Relaxed structures from a DFT study of Re on W's site in free-standing monolayer WSe2 (2H) under 2% biaxial tension

They can include metastable forms and reference structures, such as a clean host or a free molecule. Learned potentials proposed many of the starting structures, and made any amorphous part.

A slab (ReSe72W35, charge +1), relaxed in rev-vdW-DF2:
108
Lattice="20.2228 0 0 -10.1114 17.5135 0 0 0 19" pbc="T T F"
Se 3.371 1.946 7.84
Se 6.742 1.947 7.839
Se 10.112 1.947 7.839
Se 13.481 1.948 7.841
Se 16.851 1.946 7.843
Se -1.685 4.864 7.841
Se 1.683 4.864 7.841
Se 5.057 4.865 7.839
Se 8.426 4.865 7.839
Se 11.796 4.865 7.84
Se 15.165 4.864 7.84
Se -3.372 7.781 7.841
Se 0 7.783 7.841
Se 3.372 7.782 7.842
Se 6.742 7.783 7.839
Se 10.111 7.783 7.839
Se 13.48 7.783 7.839
Se -5.058 10.702 7.841
Se -1.685 10.702 7.841
Se 1.687 10.703 7.842
Se 5.058 10.703 7.842
Se 8.427 10.702 7.84
Se 11.795 10.701 7.84
Se -6.74 13.622 7.84
Se -3.369 13.621 7.84
Se 0.002 13.623 7.841
Se 3.372 13.623 7.843
Se 6.742 13.624 7.842
Se 10.112 13.621 7.84
Se -5.055 16.539 7.839
Se -1.685 16.542 7.841
Se 1.687 16.543 7.843
Se 5.058 16.541 7.842
Se 0.001 1.931 7.856
Se -8.439 16.548 7.856
Se 8.439 16.549 7.858
Re 0.001 0.001 9.501
W 3.371 -0.001 9.499
W 6.739 0.003 9.498
W 10.112 0.004 9.499
W 13.486 0.004 9.501
W 16.855 0 9.502
W -1.682 2.916 9.501
W 1.684 2.917 9.5
W 5.056 2.92 9.498
W 8.426 2.92 9.498
W 11.796 2.92 9.499
W 15.166 2.92 9.501
W -0.001 5.836 9.5
W 3.371 5.833 9.499
W 6.741 5.837 9.498
W 10.111 5.838 9.498
W 13.48 5.838 9.499
W 16.85 5.833 9.5
W -1.686 8.755 9.499
W 1.685 8.755 9.499
W 5.058 8.756 9.499
W 8.427 8.756 9.499
W 11.795 8.755 9.499
W 15.164 8.755 9.499
W -3.372 11.675 9.498
W 0 11.676 9.499
W 3.373 11.676 9.5
W 6.746 11.677 9.5
W 10.111 11.676 9.499
W 13.477 11.676 9.499
W -8.426 14.596 9.5
W -5.056 14.595 9.499
W -1.685 14.596 9.499
W 1.687 14.596 9.5
W 5.058 14.597 9.501
W 8.429 14.597 9.501
Se 0.001 1.931 11.145
Se -8.437 16.547 11.143
Se 8.441 16.548 11.146
Se 3.373 1.946 11.158
Se 6.742 1.947 11.157
Se 10.111 1.948 11.158
Se 13.48 1.949 11.16
Se 16.851 1.947 11.161
Se -1.685 4.865 11.159
Se 1.684 4.865 11.158
Se 5.057 4.865 11.158
Se 8.426 4.865 11.157
Se 11.795 4.866 11.158
Se 15.164 4.866 11.16
Se -3.372 7.782 11.157
Se 0 7.784 11.158
Se 3.372 7.782 11.156
Se 6.742 7.783 11.158
Se 10.111 7.783 11.158
Se 13.48 7.783 11.158
Se -5.058 10.702 11.156
Se -1.686 10.702 11.157
Se 1.686 10.702 11.157
Se 5.058 10.702 11.158
Se 8.427 10.7 11.159
Se 11.796 10.7 11.158
Se -6.739 13.622 11.158
Se -3.369 13.621 11.157
Se 0.001 13.622 11.157
Se 3.371 13.622 11.159
Se 6.742 13.623 11.16
Se 10.113 13.62 11.16
Se -5.055 16.539 11.159
Se -1.686 16.542 11.157
Se 1.686 16.543 11.158
Se 5.057 16.541 11.161

A slab (ReSe72W35, net moment 1 μB), relaxed in rev-vdW-DF2:
108
Lattice="20.2228 0 0 -10.1114 17.5135 0 0 0 19" pbc="T T F"
Se 3.377 1.95 7.838
Se 6.744 1.947 7.845
Se 10.112 1.947 7.843
Se 13.479 1.947 7.845
Se 16.846 1.95 7.838
Se -1.684 4.87 7.841
Se 1.685 4.87 7.842
Se 5.057 4.867 7.845
Se 8.427 4.866 7.843
Se 11.796 4.866 7.843
Se 15.166 4.868 7.845
Se -3.371 7.785 7.843
Se 0 7.787 7.844
Se 3.371 7.785 7.843
Se 6.742 7.784 7.843
Se 10.111 7.784 7.843
Se 13.481 7.784 7.843
Se -5.055 10.702 7.843
Se -1.684 10.703 7.843
Se 1.685 10.703 7.843
Se 5.055 10.702 7.843
Se 8.425 10.701 7.845
Se 11.798 10.701 7.845
Se -6.736 13.62 7.841
Se -3.367 13.62 7.844
Se 0 13.621 7.843
Se 3.368 13.62 7.844
Se 6.736 13.62 7.842
Se 10.111 13.615 7.838
Se -5.051 16.538 7.842
Se -1.684 16.541 7.843
Se 1.684 16.541 7.843
Se 5.052 16.538 7.842
Se 0.001 1.937 7.87
Se -8.434 16.546 7.871
Se 8.436 16.546 7.872
Re 0.002 0.002 9.5
W 3.388 0.013 9.5
W 6.742 -0.002 9.5
W 10.112 0.002 9.5
W 13.481 -0.002 9.5
W 16.835 0.013 9.5
W 1.705 2.928 9.5
W 5.055 2.919 9.5
W 8.428 2.921 9.5
W 11.795 2.921 9.5
W 15.167 2.919 9.5
W 18.519 2.929 9.5
W -3.369 5.84 9.5
W 0 5.84 9.5
W 3.369 5.84 9.5
W 6.744 5.839 9.5
W 10.111 5.838 9.5
W 13.479 5.839 9.5
W -5.057 8.756 9.5
W -1.686 8.759 9.5
W 1.687 8.758 9.5
W 5.057 8.757 9.5
W 8.427 8.755 9.5
W 11.796 8.755 9.5
W -6.738 11.676 9.5
W -3.369 11.674 9.5
W 0 11.676 9.5
W 3.37 11.674 9.5
W 6.738 11.677 9.5
W 10.111 11.677 9.5
W -5.053 14.594 9.5
W -1.683 14.595 9.5
W 1.684 14.595 9.5
W 5.054 14.594 9.5
W 8.427 14.573 9.5
W 11.796 14.574 9.5
Se 0 1.937 11.129
Se -8.434 16.546 11.129
Se 8.436 16.546 11.129
Se 3.377 1.95 11.162
Se 6.744 1.947 11.155
Se 10.112 1.947 11.157
Se 13.479 1.947 11.155
Se 16.846 1.95 11.162
Se -1.684 4.87 11.158
Se 1.685 4.87 11.158
Se 5.057 4.867 11.155
Se 8.427 4.866 11.158
Se 11.796 4.866 11.157
Se 15.166 4.868 11.155
Se -3.371 7.785 11.157
Se 0 7.787 11.156
Se 3.371 7.785 11.157
Se 6.742 7.784 11.157
Se 10.112 7.784 11.157
Se 13.481 7.784 11.157
Se -5.055 10.702 11.157
Se -1.685 10.703 11.157
Se 1.685 10.703 11.157
Se 5.055 10.702 11.157
Se 8.425 10.701 11.155
Se 11.798 10.701 11.155
Se -6.736 13.62 11.158
Se -3.367 13.62 11.156
Se 0 13.621 11.157
Se 3.368 13.62 11.156
Se 6.736 13.62 11.159
Se 10.112 13.615 11.162
Se -5.052 16.538 11.158
Se -1.684 16.541 11.157
Se 1.684 16.541 11.157
Se 5.052 16.538 11.158

A slab (ReSe72W35, charge -1), relaxed in rev-vdW-DF2:
108
Lattice="20.2228 0 0 -10.1114 17.5135 0 0 0 19" pbc="T T F"
Se 3.361 1.92 7.846
Se 6.736 1.938 7.844
Se 10.101 1.945 7.846
Se 16.797 1.977 7.825
Se 1.671 4.835 7.844
Se -1.693 4.887 7.817
Se 5.046 4.853 7.848
Se 8.417 4.866 7.846
Se 11.786 4.871 7.843
Se -3.371 7.788 7.843
Se 3.37 7.773 7.846
Se 6.738 7.786 7.843
Se 10.106 7.791 7.846
Se 13.477 7.793 7.846
Se -5.042 10.698 7.841
Se -1.674 10.697 7.844
Se 1.693 10.698 7.841
Se 5.065 10.709 7.846
Se 8.432 10.717 7.848
Se 11.801 10.712 7.845
Se -6.711 13.604 7.845
Se -3.349 13.609 7.84
Se 0.011 13.615 7.844
Se 6.76 13.649 7.845
Se 10.129 13.644 7.847
Se -8.336 16.489 7.78
Se -5.026 16.523 7.845
Se -1.674 16.531 7.841
Se 1.682 16.538 7.843
Se 5.034 16.536 7.818
Se -0.062 1.877 7.924
Se 13.458 1.947 7.851
Se 15.155 4.885 7.85
Se 0.004 7.775 7.851
Se 3.38 13.622 7.851
Se 8.457 16.63 7.925
W 16.734 0.068 9.501
W 1.675 2.895 9.5
W 5.046 2.9 9.5
W 8.416 2.918 9.5
W 11.779 2.927 9.501
W 15.143 2.933 9.501
W 18.419 2.988 9.5
W -3.357 5.849 9.501
W -0.013 5.82 9.5
W 3.359 5.822 9.5
W 6.732 5.839 9.5
W 10.104 5.842 9.5
W 13.466 5.85 9.501
W -5.053 8.763 9.501
W -1.684 8.755 9.5
W 1.691 8.756 9.5
W 5.058 8.755 9.5
W 8.42 8.764 9.5
W 11.792 8.766 9.501
W -6.722 11.666 9.501
W -3.359 11.669 9.501
W 0.013 11.668 9.5
W 3.374 11.671 9.5
W 6.749 11.693 9.5
W 10.122 11.694 9.5
W -8.378 14.612 9.5
W -5.027 14.578 9.501
W -1.674 14.588 9.501
W 1.687 14.594 9.501
W 5.065 14.615 9.501
W 8.443 14.616 9.5
Re -9.886 17.385 9.5
W -6.731 17.464 9.5
W -3.352 17.503 9.5
W -0.003 17.508 9.501
W 3.369 17.497 9.501
Se -0.062 1.876 11.075
Se 0.004 7.775 11.15
Se 3.38 13.622 11.15
Se 8.457 16.63 11.075
Se 3.36 1.921 11.154
Se 6.735 1.938 11.156
Se 10.101 1.945 11.155
Se 13.458 1.947 11.151
Se 16.798 1.978 11.176
Se 1.671 4.834 11.155
Se -1.693 4.887 11.184
Se 5.046 4.853 11.152
Se 8.417 4.866 11.155
Se 11.786 4.871 11.158
Se 15.155 4.885 11.151
Se -3.371 7.788 11.158
Se 3.37 7.773 11.154
Se 6.738 7.785 11.157
Se 10.106 7.791 11.155
Se 13.477 7.793 11.155
Se -5.042 10.698 11.16
Se -1.674 10.697 11.157
Se 1.693 10.698 11.159
Se 5.065 10.708 11.154
Se 8.432 10.717 11.152
Se 11.801 10.712 11.156
Se -6.711 13.605 11.156
Se -3.349 13.609 11.161
Se 0.011 13.614 11.157
Se 6.76 13.649 11.156
Se 10.129 13.644 11.153
Se -8.336 16.489 11.22
Se -5.026 16.524 11.155
Se -1.675 16.531 11.16
Se 1.682 16.538 11.158
Se 5.034 16.536 11.184
